Relaxed surfaces of Zr3Hg (Pm-3n)

Miller indices refer to the conventional cell with roughly a = 5.6 Å. A slab's termination, or an adsorbate's site, needn't be the most stable one. Unless it was free, the lattice is the bulk crystal's, which may come from another functional.

A (100) slab (4 Hg and 12 Zr atoms), relaxed in RPBE with the first 11 atoms held:
16
Lattice="5.6426 0 0 0 5.6426 0 0 0 24.8745" pbc="T T F"
Hg 0 0 6.198
Zr 2.821 1.38 6.391
Zr 2.821 4.262 6.391
Zr 0 2.821 7.511
Zr 1.411 0 9.071
Zr 4.232 0 9.071
Hg 2.821 2.821 9.071
Zr 0 2.821 10.482
Hg 0 0 11.893
Zr 2.821 1.411 11.893
Zr 2.821 4.232 11.893
Zr 0 2.821 13.303
Zr 1.366 0 14.63
Zr 4.276 0 14.63
Hg 2.821 2.821 14.847
Zr 0 2.821 15.996

A (100) slab with H added as an adsorbate (1 H, 4 Hg and 12 Zr atoms), relaxed in RPBE with the first 9 atoms held:
17
Lattice="5.6426 0 0 0 5.6426 0 0 0 24.8745" pbc="T T F"
Zr 0 2.821 6.378
Hg 2.821 2.821 7.527
Zr 1.366 0 7.744
Zr 4.276 0 7.744
Zr 0 2.821 9.071
Hg 0 0 10.482
Zr 2.821 1.411 10.482
Zr 2.821 4.232 10.482
Zr 0 2.821 11.893
Zr 1.422 0.001 13.285
Zr 4.223 0 13.26
Hg 2.813 2.822 13.268
Zr 0.006 2.82 14.89
Zr 2.855 1.39 15.946
Zr 2.854 4.251 15.946
Hg 5.627 5.641 16.096
H 1.413 2.821 16.434

A (100) slab with H added as an adsorbate (1 H, 4 Hg and 12 Zr atoms), relaxed in RPBE with the first 11 atoms held:
17
Lattice="5.6426 0 0 0 5.6426 0 0 0 24.8745" pbc="T T F"
Hg 0 0 6.198
Zr 2.821 1.38 6.391
Zr 2.821 4.262 6.391
Zr 0 2.821 7.511
Zr 1.411 0 9.071
Zr 4.232 0 9.071
Hg 2.821 2.821 9.071
Zr 0 2.821 10.482
Hg 0 0 11.893
Zr 2.821 1.411 11.893
Zr 2.821 4.232 11.893
Zr 0 2.828 13.303
Zr 1.376 5.612 14.639
Zr 4.267 5.612 14.639
Hg 2.821 2.806 14.862
Zr 0 2.66 15.998
H 0 0.526 16.226

A (100) slab with H added as an adsorbate (1 H, 4 Hg and 12 Zr atoms), relaxed in RPBE with the first 11 atoms held:
17
Lattice="5.6426 0 0 0 5.6426 0 0 0 24.8745" pbc="T T F"
Hg 0 0 6.198
Zr 2.821 1.38 6.391
Zr 2.821 4.262 6.391
Zr 0 2.821 7.511
Zr 1.411 0 9.071
Zr 4.232 0 9.071
Hg 2.821 2.821 9.071
Zr 0 2.821 10.482
Hg 0 0 11.893
Zr 2.821 1.411 11.893
Zr 2.821 4.232 11.893
Zr 5.642 2.821 13.306
Zr 1.365 0 14.648
Zr 4.274 0 14.646
Hg 2.82 2.821 14.856
Zr 5.641 2.821 15.986
H 5.639 0 16.292
